Relaxed point defects in CaLaMgTaO6 (P21)

Each is one defect in a periodic cell, named by the atoms that it adds and removes. Nearby atoms may have rearranged, and its site needn't be the most stable one. Unless it was free, the lattice is the bulk crystal's, which may come from another functional.

One O vacancy (Ca8La8Mg8O47Ta8, charge +2), loosely relaxed in r2SCAN+rVV10:
79
Lattice="-11.0563 0 0.0076 -5.5159 5.6171 -7.8671 -5.5159 -5.6171 -7.8671" pbc="T T T"
O -19.141 -1.152 -14.101
O -13.617 -1.145 -14.114
Ta -20.716 0.008 -13.851
Ta -15.192 0.004 -13.863
O -16.357 -1.562 -13.381
O -10.804 -1.562 -13.364
O -16.766 1.211 -13.36
O -11.218 1.185 -13.395
O -12.867 -2.72 -11.76
La -17.906 -0.266 -11.823
La -12.385 -0.216 -11.794
O -14.745 0.097 -11.849
O -9.203 0.131 -11.85
La -15.179 2.62 -11.838
La -9.828 2.591 -11.79
O -18.391 -2.753 -11.737
O -16.847 1.348 -10.358
O -16.404 -1.599 -10.2
O -10.854 -1.636 -10.215
O -11.251 1.244 -10.22
O -10.876 3.969 -10.163
Ta -12.412 -2.812 -9.757
Mg -15.186 0.005 -9.794
Mg -9.651 -0.001 -9.799
Ta -6.885 -2.79 -9.722
Ta -12.448 2.794 -9.729
O -8.419 1.734 -9.62
O -7.976 4.387 -9.551
O -13.978 -3.964 -9.48
O -8.434 -3.978 -9.493
O -13.517 -1.205 -9.458
O -8 -1.189 -9.452
O -14.03 1.666 -9.5
Ta -6.81 2.819 -9.542
O -13.567 4.399 -9.478
Ca -12.486 -5.4 -7.886
O -11.827 -3.031 -7.946
O -6.38 -2.951 -7.88
Ca -15.126 -2.584 -7.885
Ca -9.561 -2.559 -7.934
O -11.957 2.616 -7.885
Ca -9.668 3.039 -7.889
Ca -6.988 -5.317 -7.823
O -15.685 -0.193 -7.823
O -10.204 -0.182 -7.832
Ca -12.515 0.229 -7.83
O -6.259 2.605 -7.807
Ca -14.971 3.062 -7.775
O -15.728 5.428 -7.828
O -10.186 5.419 -7.838
Ca -6.948 0.117 -7.744
O -8.578 -4.002 -6.274
O -8.55 1.58 -6.31
O -14.066 -3.981 -6.188
O -8.15 -1.19 -6.201
O -14.058 1.566 -6.223
Mg -12.368 -2.803 -6.128
O -13.624 -1.215 -6.128
Ta -15.197 -0.023 -5.963
Ta -9.693 0.007 -5.988
Mg -6.923 -2.815 -5.94
Mg -12.421 2.804 -5.927
Mg -6.911 2.8 -5.899
O -5.331 -1.575 -5.51
O -5.7 1.149 -5.535
O -11.213 1.213 -5.526
O -10.926 -1.544 -5.444
O -9.239 0.109 -3.976
O -3.704 0.077 -3.965
O -7.295 -2.732 -3.885
La -6.885 -0.186 -3.917
La -12.389 -0.045 -3.904
La -9.705 2.625 -3.926
La -4.203 2.588 -3.924
O -11.002 -1.625 -2.488
O -5.74 1.227 -2.378
O -11.236 1.276 -2.321
Mg -9.681 0.008 -1.917
Mg -4.146 -0.011 -1.927

One La vacancy (Ca8La7Mg8O48Ta8, charge -3), loosely relaxed in r2SCAN+rVV10:
79
Lattice="-11.0563 0 0.0076 -5.5159 5.6171 -7.8671 -5.5159 -5.6171 -7.8671" pbc="T T T"
O -19.13 -1.132 -14.125
O -13.585 -1.118 -14.09
Ta -20.708 -0.008 -13.858
Ta -15.195 0.002 -13.867
O -16.32 -1.573 -13.353
O -10.8 -1.59 -13.365
O -16.762 1.148 -13.423
O -11.237 1.151 -13.412
O -9.217 0.13 -11.854
La -12.375 -0.214 -11.799
O -14.727 0.159 -11.846
La -15.277 2.643 -11.793
La -9.656 2.625 -11.805
O -12.905 -2.706 -11.746
O -18.399 -2.593 -11.747
La -17.903 -0.149 -11.727
O -18.348 2.764 -11.743
O -16.372 -1.623 -10.194
O -10.853 -1.647 -10.225
O -16.784 1.223 -10.173
O -11.269 1.242 -10.234
O -16.265 3.868 -10.032
Ta -6.884 -2.852 -9.773
Mg -15.193 0.015 -9.756
Mg -9.643 0.009 -9.788
Ta -6.895 2.914 -9.788
Ta -12.424 -2.808 -9.733
Ta -12.42 2.831 -9.731
O -14.005 -3.94 -9.47
O -8.515 -3.914 -9.5
O -13.49 -1.161 -9.464
O -7.971 -1.164 -9.467
O -13.981 1.671 -9.46
O -8.473 1.683 -9.513
O -13.496 4.449 -9.449
O -8.051 4.389 -9.355
Ca -6.981 -5.346 -7.87
O -11.883 -2.997 -7.903
O -6.416 -2.982 -7.895
Ca -15.166 -2.525 -7.881
Ca -9.561 -2.491 -7.852
O -10.181 -0.153 -7.852
O -6.421 2.631 -7.902
O -11.882 2.651 -7.894
Ca -15.201 3.03 -7.915
Ca -9.553 3.015 -7.869
Ca -12.495 -5.34 -7.841
O -15.739 -0.175 -7.809
Ca -12.477 0.281 -7.793
Ca -6.967 0.297 -7.845
O -15.742 5.437 -7.825
O -10.201 5.418 -7.839
O -13.661 -1.216 -6.379
O -14.107 -4.003 -6.277
O -8.569 -4.005 -6.293
O -14.092 1.624 -6.282
O -8.036 -1.087 -6.24
O -8.559 1.61 -6.237
Mg -6.911 -2.793 -5.955
Ta -9.742 -0.009 -5.952
Mg -12.414 -2.745 -5.916
Ta -15.111 -0.022 -5.945
Mg -12.427 2.798 -5.912
Mg -6.91 2.791 -5.944
O -10.67 -1.722 -5.695
O -11.189 1.203 -5.605
O -5.706 1.171 -5.579
O -5.275 -1.624 -5.54
La -6.817 -0.21 -4
O -9.196 0.049 -3.974
O -3.851 0.083 -4
O -7.382 -2.703 -3.883
La -9.779 2.522 -3.918
La -4.144 2.541 -3.929
O -5.331 -1.651 -2.346
O -5.773 1.227 -2.349
O -11.227 1.305 -2.285
Mg -4.106 -0.013 -1.957
Mg -9.722 -0.014 -1.948

One La vacancy (Ca8La7Mg8O48Ta8, charge -2, atomic moments summing to 0.9 μB), loosely relaxed in r2SCAN+rVV10:
79
Lattice="-11.0563 0 0.0076 -5.5159 5.6171 -7.8671 -5.5159 -5.6171 -7.8671" pbc="T T T"
O -19.133 -1.134 -14.116
O -13.591 -1.119 -14.093
Ta -20.709 -0.004 -13.863
Ta -15.195 0.006 -13.866
O -16.321 -1.569 -13.353
O -10.803 -1.586 -13.365
O -16.761 1.152 -13.423
O -11.234 1.158 -13.406
O -9.22 0.119 -11.852
La -12.383 -0.207 -11.796
O -14.732 0.156 -11.843
La -15.271 2.624 -11.777
La -9.658 2.615 -11.803
O -12.896 -2.707 -11.749
O -18.391 -2.605 -11.749
La -17.899 -0.144 -11.734
O -18.345 2.762 -11.741
O -16.374 -1.627 -10.188
O -10.853 -1.643 -10.216
O -16.789 1.218 -10.159
O -11.266 1.242 -10.23
O -16.265 3.862 -10.026
Ta -6.898 -2.837 -9.777
Mg -15.19 0.011 -9.761
Mg -9.647 0.012 -9.786
Ta -6.9 2.913 -9.797
Ta -12.426 -2.804 -9.736
Ta -12.418 2.829 -9.724
O -14.007 -3.944 -9.488
O -8.513 -3.915 -9.506
O -13.501 -1.169 -9.464
O -7.98 -1.173 -9.466
O -13.98 1.67 -9.462
O -8.473 1.681 -9.51
O -13.49 4.448 -9.45
O -8.051 4.394 -9.367
Ca -6.979 -5.351 -7.863
O -11.897 -2.997 -7.903
O -6.406 -2.989 -7.902
Ca -15.157 -2.542 -7.885
Ca -9.588 -2.519 -7.864
Ca -6.965 0.297 -7.885
O -11.875 2.645 -7.889
O -6.437 2.627 -7.895
Ca -15.203 3.036 -7.919
Ca -9.551 3.033 -7.885
Ca -12.499 -5.341 -7.834
O -15.743 -0.175 -7.813
O -10.17 -0.156 -7.841
Ca -12.473 0.275 -7.819
O -15.739 5.438 -7.828
O -10.201 5.426 -7.838
O -13.656 -1.212 -6.371
O -14.108 -4.001 -6.27
O -8.569 -3.996 -6.291
O -14.088 1.617 -6.284
O -8.024 -1.079 -6.246
O -8.568 1.612 -6.222
Ta -15.108 -0.026 -5.974
Mg -12.419 -2.754 -5.913
Mg -6.905 -2.798 -5.949
Ta -9.72 -0.052 -5.946
Mg -12.429 2.811 -5.92
Mg -6.909 2.813 -5.938
O -10.681 -1.717 -5.686
O -11.164 1.22 -5.609
O -5.708 1.172 -5.57
O -5.276 -1.611 -5.532
La -6.823 -0.216 -3.976
O -9.202 0.037 -3.976
O -3.864 0.101 -4.003
O -7.376 -2.7 -3.881
La -9.764 2.543 -3.91
La -4.146 2.569 -3.931
O -5.765 1.234 -2.352
O -5.33 -1.648 -2.345
O -11.224 1.3 -2.286
Mg -9.716 -0.024 -1.946
Mg -4.112 -0.007 -1.949

One Mg vacancy (Ca8La8Mg7O48Ta8, charge -2), loosely relaxed in r2SCAN+rVV10:
79
Lattice="-11.0563 0 0.0076 -5.5159 5.6171 -7.8671 -5.5159 -5.6171 -7.8671" pbc="T T T"
O -13.597 -1.141 -14.073
Ta -20.699 0.014 -13.895
Ta -15.177 0.02 -13.847
O -16.342 -1.563 -13.36
O -10.792 -1.6 -13.4
O -16.765 1.15 -13.371
O -11.241 1.137 -13.4
O -9.171 0.093 -11.966
O -12.858 -2.774 -11.752
O -14.692 0.113 -11.837
La -15.24 2.592 -11.798
O -18.383 -2.686 -11.742
La -12.291 -0.28 -11.749
La -17.955 -0.214 -11.725
La -9.715 2.437 -11.66
O -11.413 1.263 -10.258
O -10.861 -1.766 -10.219
O -16.302 -1.684 -10.173
O -16.814 1.228 -10.194
O -10.837 3.942 -10.149
Mg -15.185 0.003 -9.782
Ta -12.407 -2.841 -9.714
Ta -6.847 -2.822 -9.719
Ta -12.452 2.817 -9.724
Ta -6.883 2.848 -9.732
O -14.018 -3.95 -9.471
O -8.47 -3.917 -9.517
O -13.5 -1.196 -9.465
O -14.063 1.711 -9.467
O -8.475 1.825 -9.476
O -7.819 -1.201 -9.427
O -13.518 4.465 -9.448
Ca -9.578 -2.33 -8.112
O -6.319 -3.068 -7.884
O -11.868 -2.987 -7.879
Ca -15.107 -2.543 -7.904
Ca -12.477 0.258 -7.895
Ca -7.043 0.315 -7.899
O -11.93 2.624 -7.878
O -6.347 2.658 -7.892
Ca -9.638 3.025 -7.872
O -15.761 5.412 -7.862
Ca -12.462 -5.372 -7.843
Ca -6.98 -5.365 -7.799
O -15.75 -0.194 -7.826
Ca -15.115 3.071 -7.842
O -10.17 5.39 -7.822
O -10.287 -0.18 -7.748
O -14.089 -4.005 -6.349
O -8.593 -3.982 -6.298
O -13.598 -1.125 -6.264
O -8.085 -1.126 -6.281
O -8.566 1.623 -6.29
O -13.624 4.457 -6.299
O -14.103 1.608 -6.239
Ta -15.208 -0.031 -5.989
Ta -9.677 0 -5.993
Mg -12.426 -2.807 -5.935
Mg -6.901 -2.807 -5.946
Mg -12.429 2.812 -5.927
Mg -6.896 2.798 -5.945
O -5.258 -1.609 -5.472
O -11.211 1.206 -5.481
O -5.706 1.155 -5.544
O -10.847 -1.55 -5.424
O -9.176 0.115 -3.968
O -3.705 0.125 -3.973
O -12.9 -2.713 -3.88
O -7.395 -2.625 -3.89
La -12.393 -0.204 -3.924
La -6.844 -0.212 -3.929
La -9.7 2.595 -3.937
La -4.166 2.605 -3.934
O -10.837 -1.63 -2.363
O -11.244 1.22 -2.391
O -5.781 1.156 -2.291
Mg -9.665 0 -1.926
Mg -4.128 -0.004 -1.908
O -2.399 -1.096 -1.62

One Ta vacancy (Ca8La8Mg8O48Ta7, charge -5), loosely relaxed in r2SCAN+rVV10:
79
Lattice="-11.0563 0 0.0076 -5.5159 5.6171 -7.8671 -5.5159 -5.6171 -7.8671" pbc="T T T"
O -13.583 -1.108 -14.179
O -19.147 -1.136 -14.019
Ta -15.145 0.031 -13.898
Ta -20.72 0.093 -13.799
O -16.796 1.078 -13.484
O -16.309 -1.604 -13.439
O -10.834 -1.481 -13.281
O -11.172 1.238 -13.309
O -14.741 -0.023 -11.865
La -17.882 -0.231 -11.757
La -12.394 -0.159 -11.828
O -9.166 0.132 -11.816
O -18.305 -2.703 -11.735
O -12.951 -2.652 -11.744
La -15.562 2.542 -11.559
La -9.292 2.673 -11.386
O -10.869 -1.636 -10.262
O -16.743 0.987 -10.255
O -11.389 1.189 -10.175
O -16.306 -1.773 -10.074
Ta -12.419 -2.797 -9.76
Mg -15.165 -0.074 -9.762
Mg -9.706 -0.04 -9.766
Ta -12.461 2.817 -9.765
Ta -6.898 -2.864 -9.65
O -14.012 -3.898 -9.457
O -8.58 -3.846 -9.537
O -7.971 -1.198 -9.495
O -13.476 -1.164 -9.396
O -8.736 1.608 -9.442
O -14.048 1.671 -9.447
O -13.492 4.472 -9.403
Ca -6.926 0.756 -8.319
Ca -6.716 4.888 -8.301
Ca -9.481 3.108 -7.973
O -11.824 -3.014 -7.937
Ca -15.179 -2.539 -7.856
O -11.882 2.652 -7.907
Ca -15.192 3.07 -7.939
O -10.207 5.479 -7.865
O -6.416 -2.981 -7.829
Ca -9.532 -2.548 -7.791
O -10.248 -0.267 -7.823
O -15.75 -0.172 -7.813
Ca -12.506 0.33 -7.801
O -15.616 5.475 -7.79
Ca -12.506 -5.389 -7.749
O -6.302 2.783 -7.723
O -14.057 -3.99 -6.351
O -13.618 -1.115 -6.293
O -14.123 1.658 -6.307
O -8.64 1.683 -6.25
O -8.635 -3.94 -6.153
O -8.045 -1.077 -6.228
Mg -12.4 -2.802 -6.023
Ta -15.221 0.001 -5.975
Ta -9.65 0.004 -6.012
Mg -12.423 2.802 -5.95
Mg -6.903 -2.826 -5.879
Mg -6.904 2.806 -5.892
O -10.73 -1.615 -5.544
O -11.28 1.107 -5.54
O -5.263 -1.555 -5.44
O -5.68 1.209 -5.437
O -12.676 -2.763 -4.091
La -6.872 -0.26 -3.98
O -9.198 0.193 -3.987
O -3.658 0.211 -4.021
La -9.804 2.592 -3.962
La -4.089 2.635 -3.97
O -7.494 -2.701 -3.845
La -12.37 -0.445 -3.794
O -5.446 -1.593 -2.376
O -5.793 1.255 -2.425
O -10.771 -1.497 -2.254
O -11.315 1.192 -2.295
Mg -4.198 0.072 -1.953
O -2.75 -1.211 -1.903
Mg -9.607 0.04 -1.909

One Ta vacancy (Ca8La8Mg8O48Ta7, charge -4, atomic moments summing to 0.9 μB), loosely relaxed in r2SCAN+rVV10:
79
Lattice="-11.0563 0 0.0076 -5.5159 5.6171 -7.8671 -5.5159 -5.6171 -7.8671" pbc="T T T"
O -19.15 -1.139 -14.019
Ta -15.143 0.039 -13.892
Ta -20.716 0.089 -13.799
O -16.796 1.083 -13.475
O -16.306 -1.609 -13.445
O -10.832 -1.488 -13.295
O -11.165 1.242 -13.302
O -14.751 -0.022 -11.863
La -17.88 -0.235 -11.752
La -12.395 -0.155 -11.824
O -9.166 0.153 -11.809
O -18.314 -2.707 -11.732
O -12.947 -2.647 -11.746
La -15.569 2.54 -11.545
La -9.357 2.677 -11.495
O -10.864 -1.632 -10.263
O -16.76 0.988 -10.24
O -11.372 1.196 -10.177
O -16.31 -1.776 -10.072
Ta -12.416 -2.793 -9.758
Mg -15.17 -0.075 -9.757
Mg -9.699 -0.027 -9.785
Ta -12.468 2.813 -9.774
Ta -6.9 -2.867 -9.654
O -14.008 -3.9 -9.464
O -8.568 -3.89 -9.534
O -7.971 -1.191 -9.492
O -14.051 1.666 -9.45
O -13.476 -1.163 -9.402
O -8.732 1.68 -9.431
O -13.498 4.467 -9.408
Ca -6.921 0.726 -8.289
Ca -6.704 4.958 -8.272
O -11.819 -3.013 -7.938
Ca -15.183 -2.556 -7.865
O -11.917 2.65 -7.903
Ca -15.141 3.092 -7.924
Ca -9.574 3.101 -7.908
O -10.209 5.471 -7.863
Ca -12.509 -5.386 -7.755
O -6.423 -2.995 -7.832
Ca -9.529 -2.548 -7.796
O -15.76 -0.187 -7.804
O -10.213 -0.234 -7.841
Ca -12.488 0.32 -7.807
O -15.608 5.49 -7.792
O -6.275 2.802 -7.731
O -14.059 -3.987 -6.34
O -13.612 -1.117 -6.298
O -14.12 1.644 -6.282
O -8.62 1.684 -6.254
O -8.067 4.512 -6.319
O -8.634 -3.938 -6.152
O -8.024 -1.069 -6.234
Mg -12.395 -2.804 -6.026
Ta -15.211 -0.009 -5.981
Ta -9.629 0.004 -6.016
Mg -6.905 -2.829 -5.883
Mg -12.426 2.798 -5.938
Mg -6.916 2.816 -5.882
O -10.724 -1.612 -5.561
O -11.265 1.109 -5.551
O -5.257 -1.565 -5.435
O -5.669 1.213 -5.45
O -12.709 -2.738 -4.093
La -6.871 -0.261 -3.98
O -9.202 0.188 -3.991
O -3.655 0.153 -3.985
La -9.799 2.595 -3.956
La -4.095 2.624 -3.964
O -7.498 -2.707 -3.847
La -12.329 -0.43 -3.839
O -5.442 -1.603 -2.374
O -5.79 1.256 -2.433
O -10.801 -1.485 -2.251
O -11.317 1.19 -2.297
O -2.752 -1.278 -1.889
Mg -9.606 0.042 -1.914
Mg -4.23 0.056 -1.942

One interstitial O atom (Ca8La8Mg8O49Ta8, charge -2), loosely relaxed in r2SCAN+rVV10:
81
Lattice="-11.0563 0 0.0076 -5.5159 5.6171 -7.8671 -5.5159 -5.6171 -7.8671" pbc="T T T"
O -19.129 -1.105 -14.116
O -13.578 -1.122 -13.965
Ta -20.718 0.026 -13.872
Ta -15.209 0.028 -13.845
O -10.791 -1.574 -13.403
O -16.775 1.158 -13.389
O -11.239 1.182 -13.447
O -16.337 -1.563 -13.301
O -9.235 0.13 -11.855
O -14.773 0.3 -11.89
La -12.409 -0.269 -11.806
La -17.925 -0.162 -11.795
La -15.293 2.642 -11.831
La -9.654 2.628 -11.837
O -18.493 -2.681 -11.74
O -18.342 2.854 -11.681
O -11.258 1.254 -10.27
O -16.482 -1.571 -10.237
O -13.787 -1.408 -10.244
O -10.9 -1.61 -10.12
O -16.796 1.22 -10.134
Ta -6.922 -2.787 -9.772
Mg -15.179 -0.015 -9.825
Mg -9.685 0.032 -9.787
Ta -12.432 2.771 -9.773
Ta -6.902 2.806 -9.707
Ta -12.409 -2.81 -9.559
O -13.954 -4.048 -9.455
O -8.469 -3.954 -9.475
O -8.027 -1.156 -9.458
O -8.5 1.699 -9.481
O -13.588 4.358 -9.489
O -7.959 4.453 -9.454
O -13.961 1.585 -9.432
O -11.461 -3.505 -7.95
O -13.038 -1.773 -8.028
Ca -12.407 -5.542 -7.938
O -6.435 -2.912 -7.9
Ca -15.155 -2.633 -7.918
Ca -9.507 -2.477 -7.897
O -6.367 2.602 -7.864
O -11.933 2.713 -7.893
Ca -9.635 2.995 -7.859
Ca -15.112 3.065 -7.887
Ca -7.011 -5.307 -7.795
O -15.604 -0.273 -7.819
O -10.191 -0.055 -7.835
Ca -6.88 0.192 -7.847
O -10.111 5.263 -7.815
O -15.757 5.455 -7.836
Ca -12.522 0.335 -7.662
O -14.121 -3.961 -6.255
O -8.581 -3.991 -6.34
Mg -12.398 -2.755 -6.268
O -14.139 1.639 -6.262
O -8.103 -1.089 -6.242
O -8.606 1.672 -6.213
Ta -9.694 0.055 -5.985
Mg -6.928 -2.782 -5.923
Ta -15.201 -0.008 -5.947
Mg -12.451 2.836 -5.887
Mg -6.886 2.783 -5.936
O -13.622 -1.084 -5.794
O -10.822 -1.577 -5.598
O -11.322 1.144 -5.566
O -5.736 1.116 -5.618
O -5.325 -1.57 -5.485
O -9.286 0.105 -3.974
O -7.412 -2.693 -3.89
La -12.431 -0.207 -3.886
La -6.888 -0.116 -3.892
O -3.759 0.188 -3.912
La -4.308 2.574 -3.879
O -7.141 2.664 -3.912
La -9.543 2.691 -3.842
O -5.743 1.17 -2.359
O -5.356 -1.657 -2.336
O -10.872 -1.638 -2.293
O -11.253 1.302 -2.327
Mg -9.688 -0.002 -1.913
Mg -4.159 0.004 -1.885

One interstitial O atom (Ca8La8Mg8O49Ta8, charge -1, atomic moments summing to 0.9 μB), loosely relaxed in r2SCAN+rVV10:
81
Lattice="-11.0563 0 0.0076 -5.5159 5.6171 -7.8671 -5.5159 -5.6171 -7.8671" pbc="T T T"
O -19.141 -1.117 -14.11
O -13.592 -1.12 -14.006
Ta -20.725 0.021 -13.864
Ta -15.209 0.03 -13.849
O -10.806 -1.57 -13.405
O -16.77 1.166 -13.376
O -11.243 1.178 -13.435
O -16.339 -1.561 -13.316
O -9.237 0.118 -11.853
O -14.767 0.266 -11.886
La -12.412 -0.253 -11.807
La -17.926 -0.166 -11.786
La -15.275 2.641 -11.809
La -9.679 2.615 -11.816
O -18.475 -2.687 -11.742
O -18.356 2.856 -11.705
O -11.263 1.246 -10.263
O -16.48 -1.573 -10.236
O -10.891 -1.627 -10.154
O -13.779 -1.389 -10.148
O -16.797 1.222 -10.141
Ta -6.92 -2.789 -9.764
Mg -15.191 -0.007 -9.822
Mg -9.687 0.023 -9.783
Ta -12.428 2.773 -9.76
Ta -12.418 -2.83 -9.689
Ta -6.905 2.808 -9.713
O -13.951 -4.056 -9.467
O -8.476 -3.947 -9.478
O -8.501 1.696 -9.49
O -13.587 4.357 -9.486
O -7.98 4.444 -9.451
O -8.027 -1.164 -9.45
O -13.963 1.592 -9.436
O -12.923 -1.846 -8.064
Ca -12.469 -5.528 -7.915
O -11.571 -3.399 -7.915
O -6.423 -2.928 -7.899
Ca -15.159 -2.669 -7.93
Ca -9.498 -2.465 -7.884
Ca -6.873 0.197 -7.851
O -6.367 2.604 -7.876
O -11.921 2.701 -7.888
Ca -9.622 3.038 -7.867
Ca -15.118 3.065 -7.888
Ca -7.003 -5.319 -7.807
O -15.569 -0.296 -7.825
O -10.203 -0.094 -7.832
O -10.163 5.338 -7.821
O -15.743 5.469 -7.836
Ca -12.507 0.356 -7.656
O -14.116 -3.967 -6.254
O -8.583 -3.985 -6.326
O -14.137 1.64 -6.259
O -8.091 -1.089 -6.242
O -8.61 1.671 -6.23
Mg -12.415 -2.792 -6.056
Ta -9.686 0.05 -5.986
Mg -6.895 2.786 -5.95
Mg -6.922 -2.787 -5.927
O -13.591 -1.069 -5.855
Ta -15.196 -0.016 -5.949
Mg -12.446 2.84 -5.894
O -10.813 -1.576 -5.565
O -5.731 1.118 -5.618
O -11.305 1.154 -5.557
O -5.314 -1.574 -5.488
O -9.264 0.117 -3.977
O -7.396 -2.694 -3.888
La -12.421 -0.2 -3.884
La -6.878 -0.149 -3.912
O -3.753 0.176 -3.921
La -4.264 2.584 -3.917
La -9.591 2.688 -3.854
O -7.184 2.69 -3.925
O -10.883 -1.631 -2.3
O -5.359 -1.649 -2.33
O -5.741 1.188 -2.337
O -11.248 1.303 -2.333
Mg -9.689 -0.007 -1.923
Mg -4.157 0.005 -1.894

One interstitial Ca atom (Ca9La8Mg8O48Ta8, charge +2), loosely relaxed in r2SCAN+rVV10:
81
Lattice="-11.0563 0 0.0076 -5.5159 5.6171 -7.8671 -5.5159 -5.6171 -7.8671" pbc="T T T"
O -13.636 -1.168 -14.068
O -19.075 -1.123 -14.051
Ta -20.689 -0.131 -13.77
Ta -15.239 -0.047 -13.829
O -11.216 1.148 -13.566
O -10.823 -1.614 -13.362
O -16.803 1.124 -13.428
O -16.36 -1.603 -13.328
O -9.236 0.103 -11.86
La -17.885 -0.202 -11.755
La -12.421 -0.163 -11.812
O -14.793 0.066 -11.817
La -15.217 2.557 -11.783
La -9.711 2.597 -11.834
O -18.361 -2.755 -11.74
O -12.876 -2.718 -11.749
O -10.808 -1.671 -10.219
O -16.805 1.193 -10.165
O -11.28 1.224 -10.204
O -16.399 3.918 -10.197
O -16.402 -1.687 -10.08
Ta -12.337 -2.821 -9.834
Ta -7.019 -2.782 -9.762
Mg -15.171 0.009 -9.795
Mg -9.679 0.007 -9.783
Ta -12.409 2.824 -9.734
Ta -6.924 2.759 -9.73
O -8.584 -3.942 -9.566
O -13.372 -1.065 -9.566
O -8.013 -1.136 -9.556
O -14.009 1.716 -9.519
O -8.512 1.66 -9.526
O -8.016 4.394 -9.489
O -14.062 -3.831 -9.439
Ca -15.89 -3.832 -7.977
Ca -7.231 -5.465 -7.85
O -12.002 -2.89 -7.894
O -6.769 -2.919 -7.861
Ca -6.895 0.146 -7.852
O -6.432 2.577 -7.882
O -11.892 2.662 -7.887
Ca -15.192 2.952 -7.901
Ca -9.582 3.016 -7.876
Ca -12.493 -5.346 -7.834
Ca -9.609 -2.585 -7.81
Ca -14.245 -2.018 -7.809
O -10.153 -0.203 -7.825
O -15.564 -0.137 -7.811
Ca -12.373 0.385 -7.818
O -15.703 5.274 -7.827
O -10.157 5.42 -7.832
O -14.173 -3.99 -6.365
O -8.626 -4.035 -6.181
O -8.06 -1.102 -6.151
O -8.6 1.626 -6.216
O -14.134 1.697 -6.201
O -13.471 -0.993 -6.088
Ta -9.664 0.007 -5.979
Mg -12.363 -2.833 -5.858
Mg -6.958 -2.818 -5.901
Ta -15.195 0.062 -5.919
Mg -12.421 2.807 -5.924
Mg -6.938 2.784 -5.935
O -5.255 -1.574 -5.573
O -10.766 -1.618 -5.495
O -11.26 1.136 -5.539
O -5.711 1.166 -5.523
La -6.892 -0.255 -3.964
O -3.699 0.094 -3.956
O -12.883 -2.758 -3.884
O -7.321 -2.751 -3.894
La -12.367 -0.242 -3.894
O -9.267 0.121 -3.936
La -9.736 2.595 -3.872
La -4.155 2.566 -3.93
O -5.336 -1.653 -2.372
O -5.792 1.192 -2.318
O -11.317 1.205 -2.136
Mg -9.655 -0.152 -1.979
Mg -4.179 -0.043 -1.939
O -7.951 -1.145 -1.648

One interstitial Ca atom (Ca9La8Mg8O48Ta8, charge +1, atomic moments summing to 0.8 μB), loosely relaxed in r2SCAN+rVV10:
81
Lattice="-11.0563 0 0.0076 -5.5159 5.6171 -7.8671 -5.5159 -5.6171 -7.8671" pbc="T T T"
O -13.635 -1.176 -14.063
O -19.082 -1.111 -14.087
Ta -20.689 -0.118 -13.786
Ta -15.237 -0.049 -13.825
O -11.229 1.154 -13.573
O -10.813 -1.612 -13.369
O -16.799 1.116 -13.403
O -16.369 -1.605 -13.312
O -9.241 0.129 -11.871
O -12.864 -2.753 -11.786
La -17.896 -0.207 -11.756
La -12.414 -0.185 -11.793
O -14.795 0.064 -11.817
La -15.214 2.556 -11.774
La -9.71 2.598 -11.834
O -18.426 -2.742 -11.745
O -10.759 -1.642 -10.2
O -16.803 1.194 -10.165
O -11.278 1.235 -10.201
O -16.401 3.934 -10.2
O -16.422 -1.691 -10.103
Ta -12.328 -2.799 -9.835
Ta -7.042 -2.786 -9.786
Mg -15.167 0.001 -9.796
Mg -9.676 0.015 -9.775
Ta -12.414 2.829 -9.73
Ta -6.917 2.764 -9.73
O -8.6 -3.95 -9.569
O -13.347 -0.983 -9.624
O -8.007 -1.122 -9.536
O -14.022 1.728 -9.504
O -8.509 1.669 -9.522
O -8.01 4.398 -9.484
O -14.1 -3.851 -9.445
Ca -12.466 -5.315 -7.886
Ca -15.897 -3.744 -7.942
O -11.912 -2.918 -7.863
O -6.81 -2.919 -7.865
Ca -14.095 -2.061 -7.886
O -6.419 2.585 -7.886
O -11.901 2.673 -7.879
Ca -15.178 2.985 -7.888
Ca -9.592 3.014 -7.877
Ca -7.188 -5.48 -7.836
Ca -9.601 -2.57 -7.824
O -15.549 -0.196 -7.831
O -10.165 -0.183 -7.813
Ca -6.874 0.142 -7.827
Ca -12.382 0.41 -7.828
O -15.743 5.309 -7.828
O -10.155 5.393 -7.821
O -14.168 -3.981 -6.364
O -8.634 -4.033 -6.175
O -8.073 -1.101 -6.155
O -8.597 1.623 -6.23
O -14.137 1.665 -6.225
O -13.446 -1.001 -6.087
Ta -9.674 0.014 -5.972
Mg -12.339 -2.835 -5.855
Mg -6.976 -2.816 -5.893
Ta -15.181 0.012 -5.943
Mg -12.444 2.81 -5.915
Mg -6.931 2.774 -5.941
O -5.268 -1.6 -5.584
O -5.716 1.127 -5.568
O -10.762 -1.608 -5.467
O -11.266 1.15 -5.521
O -3.724 0.052 -3.965
O -12.88 -2.765 -3.88
O -7.324 -2.743 -3.884
La -12.382 -0.235 -3.888
La -6.888 -0.229 -3.941
O -9.266 0.132 -3.936
La -4.254 2.514 -3.901
La -9.708 2.593 -3.856
O -5.33 -1.672 -2.356
O -5.811 1.11 -2.292
O -11.339 1.211 -2.131
Mg -9.659 -0.117 -1.961
Mg -4.185 -0.056 -1.928
O -7.969 -1.155 -1.636
